Relaxed point defects in CdTb2Te4 (Fd-3m)

Each is one defect in a periodic cell, named by the atoms that it adds and removes. Nearby atoms may have rearranged, and its site needn't be the most stable one. Unless it was free, the lattice is the bulk crystal's, which may come from another functional.

One Te vacancy (Cd8Tb16Te31, charge +2), relaxed in r2SCAN+rVV10:
55
Lattice="0 0 12.5416 0 -12.5416 0 12.5416 0 0" pbc="T T T"
Te 9.387 -12.48 0.06
Te 0.062 -3.161 0.056
Te 6.316 -9.462 0.155
Te 3.081 -6.225 0.164
Cd 1.033 -11.518 1.019
Cd 7.794 -4.758 1.527
Te 9.607 -9.513 3.027
Te 3.038 -2.925 3.026
Te 6.316 -12.386 3.078
Te 0.165 -6.217 3.08
Tb 12.466 -3.137 3.132
Tb 9.393 -0.086 3.133
Tb 6.685 -9.38 3.161
Te 6.154 -6.395 3.177
Tb 3.172 -5.845 3.169
Te 9.413 -3.135 3.188
Te 12.462 -0.063 3.264
Cd 11.052 -7.771 4.766
Cd 4.773 -1.485 4.783
Te 6.153 -9.363 6.145
Te 3.189 -6.391 6.149
Te 12.484 -3.062 6.198
Te 9.478 -0.066 6.195
Te 3.079 -12.376 6.313
Te 0.163 -9.458 6.323
Tb 6.274 -6.28 6.261
Te 9.333 -6.219 6.322
Te 6.328 -3.223 6.314
Tb 9.409 -3.142 6.269
Tb -0.001 0.001 6.331
Tb 3.171 -9.371 6.695
Cd 7.794 -11.012 7.781
Cd 1.535 -4.759 7.778
Te 6.328 -6.224 9.318
Te 9.334 -3.216 9.324
Te 0.061 -12.481 9.376
Te 9.413 -9.352 9.405
Tb 12.465 -9.406 9.403
Tb 9.409 -6.271 9.399
Te 3.194 -3.136 9.402
Tb 6.274 -3.142 9.396
Tb 3.137 -0.086 9.393
Te 12.484 -6.339 9.476
Te 6.203 -0.065 9.471
Te 3.037 -9.513 9.614
Cd 10.936 -1.599 10.939
Cd 4.774 -7.758 11.054
Tb 9.393 -9.406 12.454
Te 12.462 -9.272 12.477
Te 9.479 -6.344 12.474
Tb 0 -6.206 12.539
Tb 3.137 -3.145 12.453
Te 6.203 -3.069 12.473
Te 3.274 -0.077 12.46
Tb 6.34 -0.005 12.535

One Cd vacancy (Cd7Tb16Te32, charge -2), relaxed in r2SCAN+rVV10:
55
Lattice="0 0 12.5416 0 -12.5416 0 12.5416 0 0" pbc="T T T"
Tb 6.161 -12.53 0.01
Te 6.387 -9.451 0.043
Tb 9.514 -9.409 0.002
Tb 0.005 -6.374 0.001
Te 0.047 -3.248 0.044
Tb 3.125 -3.021 0.009
Te 9.286 -12.485 0.053
Te 3.083 -6.146 0.051
Cd 7.841 -4.701 1.566
Te 6.387 -12.495 3.087
Tb 9.514 -12.535 3.128
Te 9.311 -9.457 3.081
Te 3.167 -9.395 3.143
Tb 6.187 -9.413 3.126
Tb 3.133 -6.376 3.128
Te 0.053 -6.17 3.079
Te 3.091 -3.25 3.086
Tb 0.009 -3.047 3.126
Te 12.535 -0.025 3.144
Te 6.218 -6.325 3.202
Te 9.463 -3.079 3.201
Cd 10.997 -7.857 4.68
Cd 4.665 -1.527 4.68
Tb 0.007 -12.536 6.163
Tb 3.133 -9.41 6.162
Te 6.218 -9.337 6.213
Te 3.202 -6.325 6.213
Te 12.475 -3.079 6.213
Te 9.462 -0.066 6.213
Tb 6.27 -6.267 6.272
Te 9.349 -6.213 6.328
Te 6.325 -3.19 6.325
Tb 9.404 -3.134 6.272
Te 3.084 -12.487 6.391
Te 0.054 -9.458 6.366
Cd 7.841 -10.973 7.835
Cd 1.57 -4.702 7.835
Te 0.046 -12.495 9.288
Te 3.09 -9.451 9.286
Tb 9.403 -6.266 9.405
Te 6.325 -6.213 9.35
Te 9.352 -3.188 9.35
Tb 6.27 -3.132 9.406
Tb 3.124 -12.529 9.517
Tb 0.008 -9.413 9.49
Te 9.462 -9.336 9.459
Te 12.475 -6.325 9.458
Te 3.198 -3.074 9.465
Te 6.211 -0.06 9.465
Cd 4.663 -7.859 11.011
Cd 10.995 -1.526 11.011
Te 12.534 -9.393 12.51
Te 9.46 -6.324 12.473
Te 6.211 -3.074 12.477
Te 3.143 -0.002 12.535

One interstitial Te atom (Cd8Tb16Te33, charge -2), loosely relaxed in r2SCAN+rVV10:
57
Lattice="0 0 12.5416 0 -12.5416 0 12.5416 0 0" pbc="T T T"
Tb 6.253 -12.538 -0.001
Te 6.341 -9.48 0.014
Tb 9.401 -9.386 -0.001
Te 3.06 -6.197 0.007
Te 0.061 -3.197 0.044
Te 9.337 -12.47 0.07
Cd 1.401 -11.144 1.396
Cd 8.002 -4.543 1.4
Te 2.961 -9.587 2.951
Te 6.448 -6.104 2.954
Te 3.059 -3.143 3.048
Te 6.342 -12.522 3.058
Tb 6.317 -9.456 3.081
Te 9.382 -9.48 3.058
Te 0.005 -6.196 3.051
Tb 3.065 -6.202 3.07
Tb 12.536 -3.131 3.126
Tb 9.402 -12.539 3.154
Te 9.504 -3.027 3.206
Te 12.433 -0.099 3.21
Te 4.672 -7.821 4.715
Cd 10.966 -7.841 4.698
Cd 4.704 -1.567 4.698
Te 12.445 -3.04 6.172
Te 9.514 -0.111 6.202
Te 3.06 -12.532 6.343
Te 0.003 -9.489 6.344
Tb 3.061 -9.463 6.336
Tb 6.315 -6.207 6.332
Te 9.39 -6.198 6.342
Te 6.35 -3.144 6.343
Tb 9.411 -3.142 6.26
Tb 0.002 -0.009 6.264
Te 6.452 -9.58 6.429
Te 2.948 -6.08 6.469
Cd 8.001 -11.136 7.993
Cd 1.382 -4.518 8.023
Te 0.061 -12.496 9.344
Te 9.361 -3.198 9.341
Te 3.059 -9.492 9.396
Tb 12.535 -9.414 9.41
Tb 9.411 -6.279 9.398
Te 6.352 -6.196 9.395
Tb 6.279 -3.13 9.408
Tb 3.142 -0.008 9.399
Te 9.503 -9.333 9.512
Te 12.444 -6.368 9.501
Te 3.234 -3.037 9.501
Te 6.198 -0.098 9.51
Cd 4.703 -7.84 10.968
Cd 10.953 -1.551 10.99
Te 12.432 -9.329 12.441
Te 9.514 -6.336 12.429
Te 6.197 -3.026 12.439
Te 3.203 -0.108 12.429
Tb 0.001 -6.276 12.532
Tb 3.141 -3.138 12.53

Tb in place of one Te atom (Cd8Tb17Te31, charge +3, atomic moments summing to 1 μB), loosely relaxed in r2SCAN+rVV10:
56
Lattice="0 0 12.5416 0 -12.5416 0 12.5416 0 0" pbc="T T T"
Te 9.52 -6.37 0.024
Te 9.451 -12.47 0.072
Te 6.343 -9.491 0.115
Te 0.091 -3.223 0.057
Te 3.092 -6.314 0.182
Cd 2.089 -11.033 1.509
Cd 7.832 -4.719 1.552
Te 6.343 -12.427 3.05
Te 3.06 -2.976 3.026
Tb 12.452 -9.482 3.06
Tb 6.522 -9.413 3.128
Te 9.478 -9.419 3.122
Te 0.174 -6.317 3.091
Tb 12.519 -3.142 3.101
Tb 9.396 -0.084 3.119
Te 0.011 -0.008 3.126
Te 6.209 -6.394 3.199
Tb 3.238 -5.895 3.168
Te 9.48 -3.111 3.21
Cd 4.794 -1.511 4.76
Cd 10.928 -7.519 5.023
Te 6.209 -9.342 6.147
Te 9.52 -12.517 6.171
Te 3.092 -12.359 6.227
Te 0.174 -9.45 6.224
Te 3.148 -6.389 6.153
Te 12.499 -3.089 6.159
Tb 6.203 -6.252 6.289
Te 6.345 -3.199 6.324
Tb 9.412 -3.026 6.307
Tb 0.031 -0.051 6.284
Te 9.235 -6.076 6.465
Tb 3.238 -9.373 6.646
Cd 7.832 -10.989 7.823
Cd 1.545 -4.719 7.822
Te 0.091 -12.484 9.319
Te 6.345 -6.217 9.342
Tb 3.169 -0.08 9.312
Tb 12.52 -9.441 9.399
Te 9.48 -9.332 9.43
Te 9.372 -3.181 9.36
Te 3.221 -3.129 9.413
Tb 6.306 -3.141 9.4
Te 6.235 -0.07 9.437
Te 12.499 -6.382 9.452
Tb 9.413 -6.234 9.516
Te 3.06 -9.515 9.564
Cd 4.794 -7.782 11.029
Cd 11.018 -1.581 10.961
Te 3.347 -0.176 12.364
Te 0.011 -9.416 12.534
Tb 9.396 -9.422 12.457
Tb 0.032 -6.258 12.491
Tb 3.169 -3.228 12.461
Te 6.235 -3.104 12.472
Tb 6.407 -0.046 12.495

Tb in place of one Te atom (Cd8Tb17Te31, charge +5), loosely relaxed in r2SCAN+rVV10:
56
Lattice="0 0 12.5416 0 -12.5416 0 12.5416 0 0" pbc="T T T"
Te 3.286 -12.514 0.028
Tb 6.362 -12.517 0.019
Te 9.601 -6.327 0.016
Te 0.104 -3.117 0.045
Cd 0.482 -12.426 0.098
Te 9.477 -12.427 0.108
Te 6.401 -9.425 0.173
Te 3.136 -6.169 0.205
Cd 7.851 -4.71 1.522
Tb 0.045 -9.58 2.951
Te 0.301 -6.421 3.042
Te 6.401 -12.364 3.11
Te 9.663 -9.417 3.115
Tb 0.003 -3.189 3.139
Te 3.068 -2.876 3.07
Te 0.079 -0.05 3.117
Tb 6.686 -9.361 3.175
Te 6.293 -6.365 3.214
Tb 3.359 -5.779 3.194
Te 9.52 -3.131 3.196
Tb 9.433 -0.121 3.174
Cd 4.816 -1.431 4.821
Cd 11.096 -7.479 5.067
Te 0.309 -9.496 6.114
Te 3.197 -6.392 6.147
Te 9.608 -12.518 6.208
Te 6.298 -9.322 6.172
Te 12.524 -3.129 6.175
Tb 6.26 -6.226 6.308
Te 6.36 -3.178 6.328
Tb 9.419 -3.04 6.282
Tb 0.101 -0.117 6.334
Te 3.141 -12.334 6.372
Te 9.291 -6.094 6.441
Tb 3.366 -9.344 6.76
Cd 7.853 -11.02 7.826
Cd 1.653 -4.713 7.826
Tb 0.002 -9.398 9.344
Te 9.349 -3.222 9.315
Te 0.104 -12.492 9.419
Te 9.52 -9.342 9.403
Te 12.523 -6.363 9.409
Te 6.358 -6.208 9.357
Tb 6.289 -3.125 9.411
Tb 9.418 -6.256 9.494
Te 3.219 -3.078 9.46
Tb 3.238 -0.035 9.477
Te 6.283 -0.041 9.514
Te 3.067 -9.467 9.663
Cd 10.838 -1.622 10.915
Cd 4.816 -7.713 11.106
Tb 9.432 -9.361 12.413
Tb 0.095 -6.199 12.421
Te 0.074 -9.417 12.484
Tb 3.238 -3.065 12.503
Te 6.283 -3.023 12.497

One interstitial Tb atom (Cd16Tb33Te64, charge +3), relaxed in r2SCAN+rVV10:
113
Lattice="12.5416 -12.5416 0 12.5416 0 12.5416 0 -12.5416 12.5416" pbc="T T T"
Tb 9.409 -9.408 -0.001
Tb 3.129 -3.13 0.003
Tb 6.268 -9.409 3.14
Te 9.335 -9.365 3.068
Tb 3.124 -6.268 3.143
Te 3.164 -3.201 3.071
Te 12.515 -12.562 3.222
Tb 9.444 -12.395 3.18
Te 6.199 -6.333 3.193
Tb 0.134 -3.093 3.18
Cd 11 -7.823 4.727
Cd 4.716 -1.541 4.726
Te 6.174 -9.351 6.22
Te 3.186 -6.366 6.222
Tb 6.244 -6.292 6.223
Te 12.52 -15.591 6.253
Te 9.491 -12.559 6.251
Tb 12.56 -12.521 6.292
Te 15.636 -12.466 6.348
Te 12.616 -9.444 6.349
Tb 15.678 -9.404 6.273
Te 9.313 -6.214 6.336
Te 6.322 -3.223 6.34
Tb 9.401 -3.134 6.269
Tb 9.446 -15.633 6.408
Cd 14.118 -17.257 7.852
Cd 7.823 -10.964 7.851
Te 2.904 -9.642 9.179
Te 15.61 -9.47 9.346
Tb 9.413 -18.812 9.399
Tb 6.269 -15.67 9.402
Te 9.335 -15.745 9.442
Tb 18.811 -15.631 9.365
Te 12.619 -12.464 9.37
Tb 15.68 -12.539 9.409
Tb 12.541 -9.403 9.411
Te 6.283 -6.254 9.434
Tb 9.448 -6.27 9.359
Te 9.323 -3.216 9.358
Te 12.492 -18.908 9.461
Te 15.759 -15.626 9.488
Te 6.172 -12.59 9.461
Te 18.756 -12.607 9.497
Te 9.455 -9.323 9.487
Te 12.472 -6.325 9.497
Cd 4.425 -8.104 10.7
Cd 10.998 -14.081 10.984
Cd 17.236 -7.842 10.961
Cd 10.965 -1.572 10.982
Te 12.49 -21.894 12.444
Te 3.185 -12.591 12.444
Te 9.463 -18.871 12.475
Tb 12.491 -18.836 12.518
Tb 18.809 -18.808 12.542
Te 18.8 -15.706 12.532
Te 6.207 -15.617 12.479
Tb 15.633 -15.63 12.543
Tb 6.242 -12.588 12.519
Te 15.769 -12.604 12.486
Tb 9.447 -9.451 12.542
Te 12.473 -9.314 12.487
Te 9.375 -6.285 12.527
Te 15.703 -18.797 12.557
Te 12.607 -15.766 12.596
Te 9.311 -12.475 12.598
Tb 18.838 -12.492 12.566
Te 21.895 -12.489 12.641
Te 18.873 -9.463 12.606
Te 6.282 -9.375 12.557
Tb 12.588 -6.244 12.565
Te 15.617 -6.209 12.609
Te 12.589 -3.186 12.64
Cd 14.114 -23.508 14.101
Cd 7.843 -17.238 14.123
Cd 14.082 -10.998 14.099
Cd 20.659 -16.986 14.393
Te 12.605 -18.755 15.587
Te 15.624 -15.758 15.598
Te 6.323 -12.473 15.588
Te 18.907 -12.488 15.624
Te 9.321 -9.454 15.597
Te 15.743 -9.335 15.643
Te 12.587 -6.171 15.623
Tb 18.81 -21.991 15.723
Te 15.757 -21.864 15.726
Tb 15.629 -18.81 15.725
Te 18.794 -18.827 15.652
Tb 12.538 -15.677 15.673
Te 9.468 -15.609 15.739
Te 12.461 -12.617 15.714
Tb 9.401 -12.54 15.674
Te 22.176 -15.436 15.907
Cd 17.258 -14.117 17.232
Cd 10.963 -7.823 17.232
Te 18.757 -21.857 18.747
Te 15.764 -18.866 18.749
Te 12.465 -15.637 18.735
Te 9.443 -12.614 18.734
Tb 15.634 -9.448 18.677
Tb 12.52 -12.56 18.792
Te 15.59 -12.523 18.833
Te 12.559 -9.49 18.831
Tb 18.834 -18.787 18.863
Te 21.892 -18.714 18.862
Te 18.906 -15.728 18.865
Cd 20.364 -23.541 20.359
Cd 14.079 -17.258 20.359
Tb 24.946 -21.987 21.904
Te 18.879 -18.745 21.893
Tb 15.635 -12.683 21.905
Te 12.564 -12.518 21.862
Te 21.916 -21.88 22.013
Te 15.743 -15.713 22.017

One interstitial Cd atom (Cd17Tb32Te64, charge +2), relaxed in r2SCAN+rVV10:
113
Lattice="12.5416 -12.5416 0 12.5416 0 12.5416 0 -12.5416 12.5416" pbc="T T T"
Tb 9.393 -12.494 3.142
Te 9.323 -9.448 3.064
Te 3.061 -3.203 3.071
Tb 0.01 -3.137 3.135
Te 12.454 -12.604 3.202
Tb 6.251 -9.397 3.158
Te 6.189 -6.333 3.204
Cd 10.93 -7.883 4.748
Cd 4.674 -1.578 4.689
Te 12.457 -15.613 6.211
Te 9.443 -12.603 6.21
Te 6.195 -9.354 6.219
Te 3.194 -6.333 6.213
Tb 9.393 -15.673 6.317
Tb 12.512 -12.544 6.27
Te 15.597 -12.496 6.321
Te 12.612 -9.472 6.337
Tb 15.68 -9.441 6.304
Tb 6.258 -6.294 6.269
Te 9.329 -6.199 6.321
Te 6.345 -3.21 6.267
Cd 14.078 -17.259 7.806
Cd 7.83 -10.972 7.847
Te 12.614 -12.476 9.342
Te 3.057 -9.468 9.348
Te 9.329 -3.196 9.347
Tb 6.27 -3.141 9.283
Tb 9.425 -18.819 9.401
Te 9.323 -15.751 9.366
Tb 6.251 -15.656 9.418
Te 15.739 -15.603 9.403
Tb 15.679 -12.509 9.373
Te 15.601 -9.458 9.358
Tb 12.518 -9.406 9.407
Tb 9.404 -6.274 9.368
Te 6.326 -6.192 9.354
Te 12.501 -18.872 9.493
Te 6.194 -12.596 9.461
Te 18.751 -12.617 9.479
Te 9.453 -9.341 9.473
Te 12.468 -6.341 9.466
Cd 10.93 -14.062 10.926
Cd 4.727 -7.878 10.934
Cd 17.224 -7.83 10.979
Cd 10.975 -1.568 10.971
Tb 15.493 -15.524 12.389
Te 18.914 -15.547 12.414
Te 9.495 -6.384 12.427
Tb 9.423 -21.952 12.536
Te 12.502 -21.863 12.484
Te 9.448 -18.871 12.483
Tb 12.47 -18.814 12.539
Te 6.194 -15.612 12.482
Te 3.194 -12.6 12.479
Tb 6.259 -12.547 12.52
Te 15.739 -12.537 12.468
Tb 18.814 -12.42 12.544
Tb 9.406 -9.445 12.542
Te 12.472 -9.35 12.474
Tb 12.575 -6.277 12.538
Tb 15.663 -3.128 12.542
Te 15.629 -18.741 12.621
Te 12.514 -15.729 12.597
Te 9.331 -12.494 12.616
Te 21.875 -12.482 12.604
Te 6.325 -9.463 12.621
Te 18.891 -9.402 12.618
Te 15.626 -6.199 12.617
Te 12.586 -3.206 12.608
Cd 14.076 -23.556 14.1
Cd 7.805 -17.25 14.112
Cd 20.695 -17.259 14.121
Cd 17.577 -17.225 14.125
Cd 14.082 -10.943 14.134
Te 12.508 -18.755 15.623
Te 15.623 -15.75 15.613
Te 6.347 -12.547 15.602
Te 18.855 -12.481 15.596
Te 9.328 -9.469 15.619
Te 12.586 -6.205 15.608
Te 15.74 -21.954 15.749
Tb 12.46 -15.672 15.68
Te 9.44 -15.618 15.738
Te 12.497 -12.628 15.739
Tb 9.422 -12.536 15.683
Tb 6.27 -9.531 15.672
Te 15.73 -9.341 15.746
Tb 15.661 -6.272 15.687
Tb 15.484 -18.968 15.833
Te 18.899 -18.942 15.808
Te 22.021 -15.555 15.796
Cd 10.972 -7.839 17.241
Cd 17.266 -14.064 17.288
Te 18.755 -21.879 18.739
Te 12.499 -15.617 18.728
Te 15.74 -18.885 18.82
Tb 9.42 -15.672 18.818
Te 9.459 -12.603 18.751
Tb 12.529 -12.532 18.823
Tb 15.665 -9.404 18.815
Tb 18.813 -18.812 18.935
Te 21.873 -18.753 18.874
Te 18.853 -15.758 18.875
Te 15.596 -12.479 18.878
Te 12.592 -9.465 18.875
Cd 20.382 -23.518 20.387
Cd 14.081 -17.226 20.42
Te 12.596 -12.48 21.889
Tb 12.533 -9.415 21.941
Te 22.005 -21.885 22.01
Te 18.893 -18.737 21.953
Te 15.731 -15.608 22.013
Tb 15.666 -12.541 21.952
